Relaxed point defects in MgZnSe2 (I-42d)

Each is one defect in a periodic cell, named by the atoms that it adds and removes. Nearby atoms may have rearranged, and its site needn't be the most stable one. Unless it was free, the lattice is the bulk crystal's, which may come from another functional.

One Se vacancy (Mg12Se23Zn12, charge -2), loosely relaxed in r2SCAN:
47
Lattice="2.9094 -8.7283 -5.7832 2.9094 8.7283 -5.7832 8.7283 -2.9094 5.7832" pbc="T T T"
Mg 5.857 0.166 -11.163
Mg 5.898 2.467 -8.96
Mg 5.805 -3.001 -8.538
Se 7.27 -1.277 -7.366
Se 4.316 1.341 -7.204
Se 4.459 -4.621 -7.034
Mg 8.741 -2.751 -5.91
Mg 2.955 -2.999 -5.751
Zn 5.836 -0.074 -5.839
Zn 6.245 -6.173 -5.32
Se 7.236 1.429 -4.395
Se 4.441 4.361 -4.367
Se 12.967 -4.478 -4.268
Se 7.357 -4.17 -4.318
Se 4.439 -1.458 -4.313
Se 10.31 -1.442 -4.341
Zn 5.449 -7.92 -3.856
Zn 5.872 2.904 -2.989
Mg 8.684 -5.811 -2.867
Zn 11.62 -2.964 -2.872
Zn 5.811 -2.933 -2.875
Mg 2.906 0.003 -2.855
Mg 8.722 -0.034 -2.904
Se 4.302 -4.419 -1.6
Se 7.203 -7.383 -1.541
Se 4.486 1.526 -1.545
Se 7.275 4.295 -1.477
Se 10.184 -10.113 -1.376
Se 10.191 -4.327 -1.377
Se 7.264 -1.548 -1.405
Se 1.389 -1.444 -1.355
Se 10.157 1.539 -1.448
Mg 5.85 -5.832 -0.082
Zn 2.925 -2.95 -0.101
Zn 8.702 -8.619 -0.032
Zn 8.731 -2.922 0.035
Mg 5.76 -0.013 0.043
Mg 11.621 -0.005 0.002
Zn 8.678 2.894 0.018
Se 4.133 -1.429 1.393
Se 10.121 -7.303 1.521
Se 7.312 -4.346 1.46
Se 10.086 -1.446 1.477
Se 7.34 1.432 1.494
Zn 8.736 -5.772 2.931
Mg 5.759 -2.806 2.867
Zn 8.755 0.019 3.012

One Se vacancy (Mg12Se23Zn12, charge -1, atomic moments summing to 0.4 μB), loosely relaxed in r2SCAN:
47
Lattice="2.9094 -8.7283 -5.7832 2.9094 8.7283 -5.7832 8.7283 -2.9094 5.7832" pbc="T T T"
Mg 5.87 0.161 -11.269
Mg 5.818 -2.976 -8.541
Se 7.297 -1.228 -7.4
Se 4.356 1.366 -7.239
Se 4.453 -4.633 -7.033
Mg 8.67 -2.799 -5.899
Mg 2.943 -2.979 -5.766
Zn 5.839 -0.058 -5.844
Mg 2.915 2.91 -5.79
Zn 5.893 -6.182 -5.393
Se 7.236 -4.311 -4.365
Se 10.265 -1.461 -4.367
Se 7.188 1.44 -4.36
Se 13.011 -4.432 -4.277
Se 4.452 -1.462 -4.334
Se 4.442 4.357 -4.329
Zn 5.738 -8.029 -3.609
Mg 2.97 -6.094 -3.136
Mg 8.732 -5.784 -2.888
Zn 5.818 -2.946 -2.896
Zn 11.642 -2.924 -2.898
Mg 2.92 -0.011 -2.865
Mg 8.727 -0.013 -2.911
Zn 5.828 2.894 -2.901
Se 4.295 -4.377 -1.569
Se 7.219 -7.341 -1.542
Se 10.193 -10.113 -1.4
Se 10.219 -4.301 -1.412
Se 7.291 -1.574 -1.447
Se 1.402 -1.454 -1.357
Se 4.407 1.51 -1.438
Se 10.166 1.542 -1.444
Se 7.263 4.288 -1.44
Mg 5.806 -5.823 -0.052
Zn 2.903 -2.938 -0.056
Zn 8.691 -8.685 -0.046
Zn 8.747 -2.931 0.019
Mg 5.839 -0.038 0.009
Zn 8.713 2.91 0.022
Se 7.321 -4.351 1.446
Se 4.201 -1.421 1.403
Se 10.08 -7.283 1.472
Se 10.107 -1.457 1.461
Se 7.374 1.434 1.488
Zn 8.721 -5.772 2.931
Mg 5.772 -2.854 2.892
Zn 8.767 -0.001 2.972

One Se vacancy (Mg12Se23Zn12, charge -3, atomic moments summing to 0.4 μB), loosely relaxed in r2SCAN:
47
Lattice="2.9094 -8.7283 -5.7832 2.9094 8.7283 -5.7832 8.7283 -2.9094 5.7832" pbc="T T T"
Mg 5.888 0.187 -11.266
Mg 5.822 -2.942 -8.569
Mg 5.78 2.597 -8.635
Se 7.268 -1.327 -7.301
Se 4.45 -4.581 -7.144
Se 4.225 1.29 -7.064
Mg 8.745 -2.781 -5.867
Zn 5.843 -0.128 -5.806
Mg 2.988 -3.031 -5.749
Zn 6.116 -6.23 -5.528
Se 7.259 1.422 -4.418
Se 4.46 4.397 -4.355
Se 12.987 -4.428 -4.303
Se 7.371 -4.242 -4.332
Se 4.439 -1.505 -4.278
Se 10.347 -1.449 -4.336
Zn 4.765 -7.382 -3.974
Zn 5.906 2.928 -3.006
Mg 8.674 -5.863 -2.858
Zn 5.849 -3.001 -2.89
Zn 11.628 -2.98 -2.856
Mg 8.759 -0.024 -2.922
Mg 2.903 -0.018 -2.835
Se 4.563 1.487 -1.611
Se 7.247 -7.44 -1.53
Se 4.322 -4.319 -1.481
Se 7.302 4.302 -1.474
Se 10.195 -10.132 -1.4
Se 10.213 -4.374 -1.383
Se 7.325 -1.568 -1.441
Se 1.401 -1.485 -1.368
Se 10.174 1.543 -1.442
Mg 5.87 -5.879 -0.142
Zn 8.733 -8.621 -0.048
Zn 8.745 -2.962 0.015
Zn 3.008 -2.842 -0.026
Mg 5.795 -0.081 0.013
Zn 8.692 2.905 0.028
Mg 11.585 0.023 0.078
Se 7.357 -4.413 1.443
Se 10.159 -7.337 1.529
Se 10.067 -1.474 1.496
Se 4.254 -1.431 1.46
Se 7.337 1.421 1.458
Mg 5.815 -2.854 2.824
Zn 8.804 -5.802 2.916
Zn 8.722 0.019 2.987

One Mg vacancy (Mg11Se24Zn12, charge -2), relaxed in r2SCAN:
47
Lattice="2.9094 -8.7283 -5.7832 2.9094 8.7283 -5.7832 8.7283 -2.9094 5.7832" pbc="T T T"
Mg 5.768 -2.855 -8.747
Se 4.383 -4.432 -7.243
Se 7.274 -1.366 -7.245
Se 4.361 1.363 -7.24
Mg 2.914 -2.933 -5.782
Mg 8.736 -2.901 -5.804
Zn 5.815 -0.009 -5.801
Zn 5.764 -5.864 -5.733
Se 4.411 -7.351 -4.431
Se 13.058 -4.291 -4.409
Se 7.196 -4.358 -4.346
Se 10.265 -1.455 -4.34
Se 4.438 -1.446 -4.322
Se 7.189 1.45 -4.337
Se 4.455 4.364 -4.348
Zn 5.781 -8.66 -2.966
Mg 2.963 -5.899 -2.977
Zn 11.681 -2.988 -2.951
Mg 8.721 -5.825 -2.885
Zn 5.811 -2.927 -2.889
Mg 8.745 -0.002 -2.889
Zn 5.81 2.921 -2.887
Mg 2.837 -0.045 -2.821
Se 4.359 -4.31 -1.463
Se 10.261 -10.149 -1.372
Se 7.27 -7.365 -1.443
Se 10.178 -4.28 -1.434
Se 1.39 -1.496 -1.369
Se 7.269 -1.541 -1.441
Se 4.366 1.538 -1.45
Se 10.179 1.542 -1.442
Se 7.284 4.272 -1.448
Zn 8.788 -8.785 -0.069
Zn 2.869 -2.865 -0.078
Mg 5.831 -5.814 0.001
Zn 8.727 -2.913 0.032
Mg 5.796 -0.004 0.018
Mg 11.637 -0.005 -0.004
Zn 8.78 2.96 0.079
Se 10.101 -7.291 1.444
Se 7.348 1.456 1.445
Se 7.366 -4.377 1.464
Se 4.288 -1.485 1.456
Se 10.092 -1.445 1.46
Zn 8.828 -5.791 2.948
Mg 5.884 -2.856 2.955
Zn 8.65 -0.027 2.963

One Mg vacancy (Mg11Se24Zn12, charge -1, atomic moments summing to 0.7 μB), relaxed in r2SCAN:
47
Lattice="2.9094 -8.7283 -5.7832 2.9094 8.7283 -5.7832 8.7283 -2.9094 5.7832" pbc="T T T"
Mg 5.785 -2.831 -8.756
Se 4.4 -4.411 -7.242
Se 7.274 -1.353 -7.247
Se 4.362 1.357 -7.248
Mg 2.916 -2.919 -5.779
Mg 8.721 -2.903 -5.803
Zn 5.807 -0.005 -5.796
Zn 11.662 -0.037 -5.78
Mg 2.917 2.903 -5.798
Mg 8.734 2.907 -5.776
Zn 5.775 -5.854 -5.726
Se 4.396 -7.358 -4.464
Se 13.052 -4.277 -4.448
Se 7.192 -4.358 -4.335
Se 10.259 -1.463 -4.333
Se 4.44 -1.445 -4.316
Se 7.183 1.448 -4.338
Se 4.448 4.357 -4.336
Zn 5.767 -8.66 -2.963
Mg 2.969 -5.908 -2.966
Mg 8.729 -5.815 -2.88
Zn 11.685 -2.984 -2.947
Zn 5.811 -2.92 -2.885
Mg 8.73 -0.003 -2.886
Zn 5.807 2.902 -2.882
Mg 2.862 -0.019 -2.829
Mg 8.766 5.801 -2.848
Se 4.351 -4.302 -1.459
Se 10.207 -10.086 -1.437
Se 7.276 -7.377 -1.448
Se 10.189 -4.275 -1.439
Se 1.416 -1.53 -1.397
Se 7.266 -1.543 -1.436
Se 4.367 1.54 -1.432
Se 10.174 1.537 -1.441
Se 7.267 4.258 -1.437
Zn 2.879 -2.894 -0.017
Zn 8.733 -2.906 0.016
Mg 5.807 -0.005 0.021
Zn 8.773 2.946 0.065
Se 10.109 -7.288 1.455
Se 7.376 -4.382 1.451
Se 4.285 -1.478 1.468
Se 10.104 -1.45 1.452
Se 7.363 1.448 1.468
Zn 8.787 -5.81 2.94
Zn 8.741 0 2.939

One Zn vacancy (Mg12Se24Zn11, charge -2), relaxed in r2SCAN:
47
Lattice="2.9094 -8.7283 -5.7832 2.9094 8.7283 -5.7832 8.7283 -2.9094 5.7832" pbc="T T T"
Mg 5.819 0 -11.549
Zn 8.691 -0.084 -8.653
Mg 5.882 -2.864 -8.642
Mg 5.756 2.853 -8.63
Se 4.367 -4.437 -7.229
Se 7.252 -1.33 -7.226
Se 4.378 1.331 -7.209
Zn 5.824 -5.82 -5.783
Mg 8.66 -2.859 -5.846
Zn 11.608 0.01 -5.777
Mg 2.959 2.856 -5.837
Zn 5.823 5.775 -5.786
Mg 2.955 -2.858 -5.73
Mg 8.683 2.844 -5.728
Se 10.236 -1.45 -4.36
Se 4.482 -1.437 -4.359
Se 7.152 1.427 -4.359
Se 4.454 -7.269 -4.339
Se 7.182 -4.359 -4.334
Se 13.001 -4.355 -4.323
Se 4.441 4.354 -4.336
Mg 8.722 -5.805 -2.894
Zn 5.719 -2.881 -2.925
Zn 11.662 -2.806 -2.865
Mg 2.967 -0.061 -2.932
Mg 8.68 0.054 -2.94
Zn 5.91 2.881 -2.943
Zn 11.641 2.897 -2.884
Mg 8.727 5.808 -2.898
Se 7.274 -7.357 -1.467
Se 10.189 -4.28 -1.456
Se 7.28 -1.554 -1.459
Se 4.369 1.552 -1.459
Se 10.183 -10.094 -1.448
Se 4.365 -4.319 -1.438
Se 1.455 -1.539 -1.434
Se 10.182 1.535 -1.431
Se 7.277 4.297 -1.423
Zn 8.742 -2.905 -0.012
Mg 5.828 0.001 -0.041
Zn 8.744 2.93 0.004
Se 10.1 -7.272 1.434
Se 7.367 -4.371 1.439
Se 4.303 -1.462 1.412
Se 7.358 1.453 1.439
Se 10.104 -1.459 1.457
Zn 8.749 0.009 2.894

One Zn vacancy (Mg12Se24Zn11, charge -1, atomic moments summing to 0.6 μB), relaxed in r2SCAN:
47
Lattice="2.9094 -8.7283 -5.7832 2.9094 8.7283 -5.7832 8.7283 -2.9094 5.7832" pbc="T T T"
Mg 5.83 -2.883 -8.669
Zn 8.713 -0.037 -8.673
Mg 5.832 2.873 -8.661
Se 7.245 -1.319 -7.266
Se 4.36 1.332 -7.273
Se 4.361 -4.438 -7.231
Zn 5.839 -5.807 -5.804
Mg 8.662 -2.847 -5.794
Zn 11.626 0.01 -5.78
Mg 2.955 2.854 -5.769
Zn 5.819 5.787 -5.789
Mg 2.951 -2.873 -5.729
Mg 8.692 2.854 -5.725
Se 4.473 -7.27 -4.364
Se 12.992 -4.359 -4.352
Se 4.488 -1.426 -4.377
Se 7.135 1.42 -4.382
Se 7.178 -4.353 -4.334
Se 10.245 -1.428 -4.337
Se 4.46 4.359 -4.322
Mg 8.719 -5.81 -2.895
Zn 5.741 -2.869 -2.92
Zn 11.623 -2.888 -2.891
Mg 2.968 -0.059 -2.921
Mg 8.664 0.061 -2.921
Zn 5.91 2.87 -2.922
Zn 11.644 2.898 -2.878
Mg 8.731 5.811 -2.89
Se 7.275 -7.357 -1.454
Se 7.274 -1.55 -1.451
Se 4.375 1.547 -1.458
Se 10.184 -10.089 -1.449
Se 4.376 -4.298 -1.436
Se 10.177 -4.289 -1.441
Se 1.459 -1.545 -1.439
Se 10.198 1.518 -1.429
Se 7.26 4.307 -1.42
Zn 8.728 -2.907 -0.002
Mg 0.004 0.002 -0.002
Mg 5.821 0.001 -0.022
Zn 8.73 2.912 -0.006
Se 7.367 -4.375 1.45
Se 4.29 -1.467 1.429
Se 7.358 1.455 1.441
Se 10.103 -7.286 1.456
Se 10.101 -1.472 1.465
Zn 8.743 0.01 2.893

One interstitial Se atom (Mg12Se25Zn12, charge -2), relaxed in r2SCAN:
49
Lattice="2.9094 -8.7283 -5.7832 2.9094 8.7283 -5.7832 8.7283 -2.9094 5.7832" pbc="T T T"
Mg 5.629 -2.745 -8.984
Mg 5.818 2.807 -8.715
Se 7.2 -1.385 -7.413
Se 4.426 -4.384 -7.309
Se 4.56 1.576 -6.87
Mg 8.539 -3.088 -6.095
Zn 11.603 -0.083 -5.856
Zn 5.745 -5.849 -5.804
Zn 5.947 -0.04 -5.814
Mg 8.777 2.857 -5.739
Mg 2.96 3.212 -5.598
Se 9.974 -1.551 -4.771
Se 4.402 -7.402 -4.456
Se 7.133 -4.389 -4.372
Se 4.521 -1.47 -4.386
Se 7.258 1.398 -4.305
Se 4.727 4.391 -4.088
Se 12.672 -3.645 -3.775
Mg 8.56 -0.327 -3.081
Zn 5.83 -8.723 -2.952
Mg 2.993 0.034 -2.983
Zn 5.778 -2.947 -2.874
Zn 11.779 2.62 -2.867
Mg 8.723 -5.674 -2.813
Zn 5.958 2.793 -2.812
Mg 8.741 5.737 -2.819
Zn 11.361 -1.989 -2.616
Se 10.654 0.49 -2.133
Se 1.668 -1.61 -1.595
Se 7.28 -7.335 -1.498
Se 4.408 -4.378 -1.459
Se 10.241 -10.224 -1.408
Se 10.125 -4.054 -1.387
Se 4.383 1.517 -1.412
Se 7.377 4.14 -1.354
Se 7.186 -1.602 -1.347
Mg 11.672 -5.711 -0.15
Zn 2.982 -2.971 0.009
Mg 11.502 5.39 0.045
Mg 5.853 0.06 0.079
Se 10.851 2.78 0.089
Zn 8.675 -2.937 0.181
Zn 8.63 3.389 0.628
Se 10.244 -7.344 1.23
Se 4.367 -1.482 1.474
Se 10.105 -1.375 1.481
Se 7.396 -4.503 1.592
Se 7.332 1.516 1.606
Zn 8.727 -0.022 2.991

One interstitial Se atom (Mg12Se25Zn12, charge -1, atomic moments summing to 0.7 μB), relaxed in r2SCAN:
49
Lattice="2.9094 -8.7283 -5.7832 2.9094 8.7283 -5.7832 8.7283 -2.9094 5.7832" pbc="T T T"
Mg 5.745 -2.902 -8.935
Zn 8.712 -0.033 -8.693
Se 4.449 -4.453 -7.311
Se 7.226 -1.422 -7.317
Se 4.425 1.522 -7.031
Mg 3.026 -2.824 -5.962
Mg 8.62 -2.992 -5.881
Zn 5.753 -5.883 -5.775
Zn 11.656 -0.064 -5.798
Zn 5.867 -0.022 -5.847
Mg 8.756 2.882 -5.743
Mg 2.96 3.146 -5.668
Se 10.142 -1.511 -4.481
Se 4.397 -7.419 -4.415
Se 4.503 -1.451 -4.38
Se 7.135 -4.404 -4.336
Se 7.187 1.437 -4.349
Se 4.717 4.361 -4.197
Se 12.797 -3.914 -3.819
Mg 2.91 -5.882 -2.958
Mg 8.604 -0.117 -3.008
Mg 2.982 0.068 -2.983
Zn 5.799 -2.922 -2.885
Mg 8.651 -5.762 -2.779
Zn 5.935 2.848 -2.793
Mg 8.732 5.761 -2.815
Zn 11.402 -2.447 -2.582
Se 10.669 0.956 -2.172
Se 1.645 -1.554 -1.567
Se 4.405 -4.352 -1.48
Se 10.231 -10.222 -1.384
Se 7.246 -7.404 -1.42
Se 10.09 -4.162 -1.361
Se 7.222 -1.535 -1.4
Se 4.386 1.531 -1.415
Se 7.329 4.215 -1.324
Zn 3.003 -2.944 -0.023
Se 10.718 2.67 0.027
Mg 11.523 5.428 0.017
Zn 8.664 -2.861 0.118
Mg 5.815 0.03 0.065
Zn 8.514 3.259 0.585
Se 10.302 -7.3 1.197
Se 10.104 -1.363 1.437
Se 7.374 -4.398 1.512
Se 4.337 -1.487 1.482
Se 7.267 1.456 1.636
Zn 8.978 -5.866 2.717
Zn 8.724 -0.046 2.986

One interstitial Mg atom (Mg13Se24Zn12, charge +2), loosely relaxed in r2SCAN:
49
Lattice="2.9094 -8.7283 -5.7832 2.9094 8.7283 -5.7832 8.7283 -2.9094 5.7832" pbc="T T T"
Mg 5.827 -2.898 -8.702
Mg 5.804 2.91 -8.676
Se 4.35 -4.429 -7.265
Se 7.234 -1.326 -7.269
Se 4.363 1.378 -7.225
Zn 5.665 -5.822 -5.79
Mg 2.924 -2.92 -5.757
Mg 8.733 -2.684 -5.792
Zn 5.806 0.026 -5.802
Se 7.241 -4.38 -4.37
Se 7.203 1.435 -4.355
Se 4.426 4.372 -4.375
Se 4.437 -7.28 -4.334
Se 13.009 -4.336 -4.323
Se 4.486 -1.459 -4.347
Se 10.306 -1.424 -4.3
Zn 5.814 2.909 -3.071
Mg 2.853 -0.073 -2.967
Zn 5.815 -8.713 -2.897
Zn 11.65 -2.896 -2.87
Mg 8.74 0.014 -2.892
Zn 5.754 -2.839 -2.816
Mg 8.734 -5.813 -2.674
Se 4.379 -4.291 -1.459
Se 7.337 -1.593 -1.469
Se 4.37 1.505 -1.464
Se 10.189 1.548 -1.46
Se 7.256 4.305 -1.454
Se 10.158 -10.084 -1.422
Se 7.247 -7.389 -1.412
Se 10.234 -4.257 -1.398
Se 1.462 -1.545 -1.442
Zn 8.735 -8.694 0.042
Mg 5.822 -5.813 0.008
Zn 2.911 -2.935 -0.03
Zn 8.742 -2.948 0.039
Mg 5.811 -0.223 -0.014
Mg 11.628 -0.005 -0.026
Mg 5.816 2.903 0.002
Zn 8.876 2.92 0.009
Se 10.086 -1.438 1.442
Se 7.303 1.461 1.421
Se 10.108 -7.258 1.455
Se 7.361 -4.375 1.461
Se 4.236 -1.498 1.47
Mg 5.874 -2.865 2.848
Zn 8.747 -5.817 2.893
Zn 8.775 -0.099 2.976
Mg 8.731 -2.914 5.769

Se in place of one Mg atom (Mg11Se25Zn12, charge -2), loosely relaxed in r2SCAN:
48
Lattice="2.9094 -8.7283 -5.7832 2.9094 8.7283 -5.7832 8.7283 -2.9094 5.7832" pbc="T T T"
Mg 5.757 -2.798 -8.939
Zn 8.978 -0.402 -8.369
Se 4.265 -4.259 -7.483
Se 4.356 1.299 -7.314
Se 7.198 -1.519 -7.201
Zn 5.554 -5.764 -6.018
Mg 8.747 -2.961 -5.786
Zn 5.756 -0.045 -5.813
Mg 8.712 2.853 -5.83
Zn 11.853 -0.116 -5.663
Se 3.714 -7.195 -5.255
Se 7.087 -4.318 -4.456
Se 12.977 -4.263 -4.537
Se 4.328 -1.443 -4.367
Se 7.137 1.416 -4.377
Se 4.408 4.306 -4.409
Se 10.255 -1.486 -4.332
Se 5.353 -7.083 -3.462
Mg 3.029 -5.959 -3.006
Mg 8.481 -5.894 -2.958
Zn 11.618 -3.066 -2.968
Zn 5.741 -2.916 -2.959
Mg 2.73 -0.057 -2.86
Mg 8.689 -0.033 -2.922
Zn 5.747 2.877 -2.924
Mg 8.831 5.731 -2.853
Zn 11.703 2.897 -2.832
Se 10.227 -10.116 -1.48
Se 4.346 -4.288 -1.458
Se 10.041 -4.327 -1.53
Se 7.176 -1.534 -1.481
Se 4.256 1.532 -1.499
Se 10.128 1.496 -1.468
Se 7.234 4.228 -1.498
Se 1.355 -1.539 -1.364
Se 7.439 -7.48 -1.208
Mg 11.543 -5.826 -0.075
Zn 2.843 -2.929 -0.102
Mg 11.611 -0.071 -0.08
Zn 8.659 -2.924 -0.045
Mg 5.672 -0.02 -0.016
Zn 8.709 2.913 0.026
Se 7.375 -4.446 1.416
Se 10.015 -1.451 1.393
Se 7.208 1.473 1.368
Se 10.167 -7.273 1.529
Se 4.328 -1.633 1.459
Zn 8.574 0.044 2.83

Se in place of one Mg atom (Mg11Se25Zn12, charge -4), loosely relaxed in r2SCAN:
48
Lattice="2.9094 -8.7283 -5.7832 2.9094 8.7283 -5.7832 8.7283 -2.9094 5.7832" pbc="T T T"
Se 6.253 0.112 -10.242
Zn 8.341 -0.17 -9.192
Mg 5.809 -2.236 -9.114
Se 4.416 -4.281 -7.389
Se 7.353 -1.333 -7.189
Se 4.295 1.303 -7.222
Zn 5.956 -5.482 -5.888
Mg 9.021 -2.668 -5.878
Zn 5.8 -0.033 -5.827
Se 7.435 -3.919 -4.458
Se 4.283 4.469 -4.451
Se 12.332 -4.591 -4.406
Se 4.397 -1.446 -4.359
Se 7.106 1.492 -4.367
Se 10.36 -1.349 -4.204
Se 5.9 -6.571 -3.749
Mg 3.274 -6.431 -3.144
Zn 5.653 3.011 -3.054
Mg 8.32 -5.892 -2.933
Zn 5.795 -2.937 -2.925
Mg 2.779 -0.028 -2.931
Mg 8.628 -0.006 -2.933
Zn 11.461 -3.053 -2.806
Se 4.284 1.592 -1.579
Se 7.17 4.266 -1.599
Se 4.403 -4.417 -1.501
Se 1.446 -1.613 -1.532
Se 10.064 1.521 -1.491
Se 10.281 -10.189 -1.419
Se 9.973 -4.387 -1.379
Se 7.17 -1.509 -1.422
Se 7.494 -7.476 -1.088
Zn 2.892 -3.018 -0.215
Mg 11.554 -0.006 -0.071
Zn 8.314 2.684 -0.056
Mg 5.9 -5.893 -0.015
Mg 11.613 -5.876 -0.036
Zn 8.632 -2.926 0.036
Mg 5.557 -0.038 -0.037
Zn 9.04 -8.791 0.115
Se 4.23 -1.656 1.376
Se 10.007 -1.414 1.414
Se 7.362 -4.428 1.503
Se 7.044 1.296 1.475
Se 10.413 -7.443 1.593
Zn 8.862 -5.944 2.865
Mg 5.891 -2.883 2.929
Zn 8.62 0.032 2.969

Se in place of one Mg atom (Mg11Se25Zn12, charge +1, atomic moments summing to 0.6 μB), relaxed in r2SCAN:
48
Lattice="2.9094 -8.7283 -5.7832 2.9094 8.7283 -5.7832 8.7283 -2.9094 5.7832" pbc="T T T"
Mg 5.823 -2.937 -8.686
Mg 5.753 2.926 -8.677
Zn 8.767 -0.034 -8.637
Se 7.242 -1.363 -7.259
Se 4.342 1.354 -7.256
Se 4.34 -4.439 -7.245
Zn 5.868 -5.741 -5.874
Mg 8.698 -2.911 -5.812
Zn 5.794 -0.004 -5.799
Zn 11.625 0.005 -5.779
Mg 8.715 2.895 -5.795
Zn 5.885 5.732 -5.742
Se 3.192 8.406 -5.519
Se 10.238 -1.451 -4.371
Se 7.163 1.447 -4.366
Se 4.425 4.344 -4.367
Se 4.544 -7.195 -4.31
Se 12.858 -4.465 -4.307
Se 7.168 -4.352 -4.344
Se 4.426 -1.447 -4.343
Zn 11.525 2.868 -2.964
Mg 8.71 -5.816 -2.913
Zn 5.803 -2.889 -2.908
Zn 11.557 -2.854 -2.882
Mg 8.684 -0.021 -2.924
Mg 2.918 0.064 -2.938
Zn 5.803 2.894 -2.931
Mg 8.726 5.814 -2.879
Se 10.155 -10.057 -1.453
Se 7.278 -7.358 -1.451
Se 4.368 -4.303 -1.486
Se 10.162 -4.28 -1.464
Se 1.527 -1.65 -1.509
Se 7.252 -1.55 -1.455
Se 4.368 1.541 -1.456
Se 10.15 1.518 -1.474
Se 7.231 4.275 -1.481
Zn 8.623 2.838 -0.099
Mg 11.625 -5.8 -0.016
Zn 8.714 -2.911 -0.024
Mg 5.807 -0.017 -0.007
Mg 11.61 -0.021 -0.027
Se 10.079 -7.251 1.433
Se 7.334 -4.348 1.423
Se 4.27 -1.469 1.443
Se 10.065 -1.454 1.429
Se 7.338 1.44 1.446
Zn 8.721 -0.009 2.89

Se in place of one Mg atom (Mg11Se25Zn12, charge -1, atomic moments summing to 0.6 μB), relaxed in r2SCAN:
48
Lattice="2.9094 -8.7283 -5.7832 2.9094 8.7283 -5.7832 8.7283 -2.9094 5.7832" pbc="T T T"
Mg 5.714 2.767 -8.86
Mg 5.786 -2.919 -8.754
Zn 8.887 -0.174 -8.629
Se 7.268 -1.401 -7.266
Se 4.38 -4.483 -7.238
Se 4.337 1.329 -7.232
Zn 5.995 -5.74 -5.864
Mg 2.924 -2.92 -5.805
Mg 8.791 -2.875 -5.819
Zn 5.819 -0.013 -5.809
Se 2.909 -7.708 -5.209
Se 12.948 -4.41 -4.364
Se 4.448 -1.459 -4.355
Se 7.194 1.426 -4.365
Se 4.438 4.321 -4.366
Se 7.279 -4.294 -4.349
Se 10.29 -1.447 -4.33
Se 4.954 -7.03 -4.044
Mg 8.735 -5.835 -2.895
Zn 5.767 -2.958 -2.906
Zn 11.646 -2.99 -2.913
Mg 2.821 -0.104 -2.856
Mg 8.714 -0.033 -2.895
Zn 5.802 2.869 -2.937
Mg 8.727 5.721 -2.909
Se 9.998 -10.005 -1.548
Se 4.276 -4.336 -1.532
Se 7.243 -1.582 -1.462
Se 4.373 1.48 -1.493
Se 10.166 1.502 -1.46
Se 7.245 4.223 -1.465
Se 7.267 -7.346 -1.428
Se 10.162 -4.296 -1.435
Se 1.373 -1.537 -1.396
Mg 5.752 -5.804 -0.061
Zn 2.832 -2.94 -0.131
Zn 8.711 -8.666 0.027
Zn 8.693 -2.934 0.009
Mg 5.801 -0.049 0.001
Mg 11.608 -0.042 -0.005
Zn 8.725 2.875 0.001
Se 10.078 -7.218 1.425
Se 7.338 -4.422 1.414
Se 4.29 -1.576 1.393
Se 7.33 1.424 1.431
Se 10.065 -1.489 1.456
Zn 8.769 -5.796 2.939
Zn 8.696 -0.027 2.896

Se in place of one Mg atom (Mg11Se25Zn12, charge -3, atomic moments summing to 0.7 μB), relaxed in r2SCAN:
48
Lattice="2.9094 -8.7283 -5.7832 2.9094 8.7283 -5.7832 8.7283 -2.9094 5.7832" pbc="T T T"
Se 6.225 0.161 -10.182
Zn 8.361 -0.244 -9.034
Mg 5.821 -2.516 -8.895
Mg 6.044 2.417 -8.876
Se 4.381 -4.305 -7.409
Se 4.291 1.325 -7.175
Se 7.313 -1.39 -7.113
Zn 5.948 -5.519 -5.984
Mg 8.996 -2.743 -5.817
Zn 5.777 -0.019 -5.772
Se 7.362 -4.016 -4.452
Se 12.6 -4.467 -4.385
Se 7.145 1.474 -4.355
Se 4.36 4.45 -4.421
Se 4.372 -1.456 -4.35
Se 10.367 -1.375 -4.217
Se 5.647 -6.632 -3.894
Mg 8.302 -5.929 -2.972
Zn 5.733 2.988 -3.022
Zn 5.765 -2.938 -2.925
Mg 2.765 -0.024 -2.92
Mg 8.659 -0.018 -2.907
Zn 11.513 -3.023 -2.787
Se 4.313 1.588 -1.596
Se 7.231 4.293 -1.57
Se 4.372 -4.412 -1.506
Se 1.421 -1.583 -1.497
Se 10.117 1.528 -1.49
Se 10.277 -10.162 -1.436
Se 9.982 -4.403 -1.447
Se 7.175 -1.529 -1.435
Se 7.366 -7.527 -1.229
Zn 2.898 -2.976 -0.211
Mg 11.598 -5.861 -0.052
Zn 8.511 2.8 -0.074
Zn 8.958 -8.773 0.033
Mg 5.881 -5.893 -0.032
Zn 8.651 -2.947 -0.001
Mg 5.623 0.002 -0.041
Mg 11.566 0.011 -0.016
Se 4.241 -1.597 1.373
Se 9.995 -1.425 1.405
Se 7.13 1.418 1.42
Se 10.323 -7.413 1.527
Se 7.364 -4.433 1.467
Zn 8.866 -5.903 2.858
Mg 5.905 -2.863 2.897
Zn 8.579 0.029 2.904
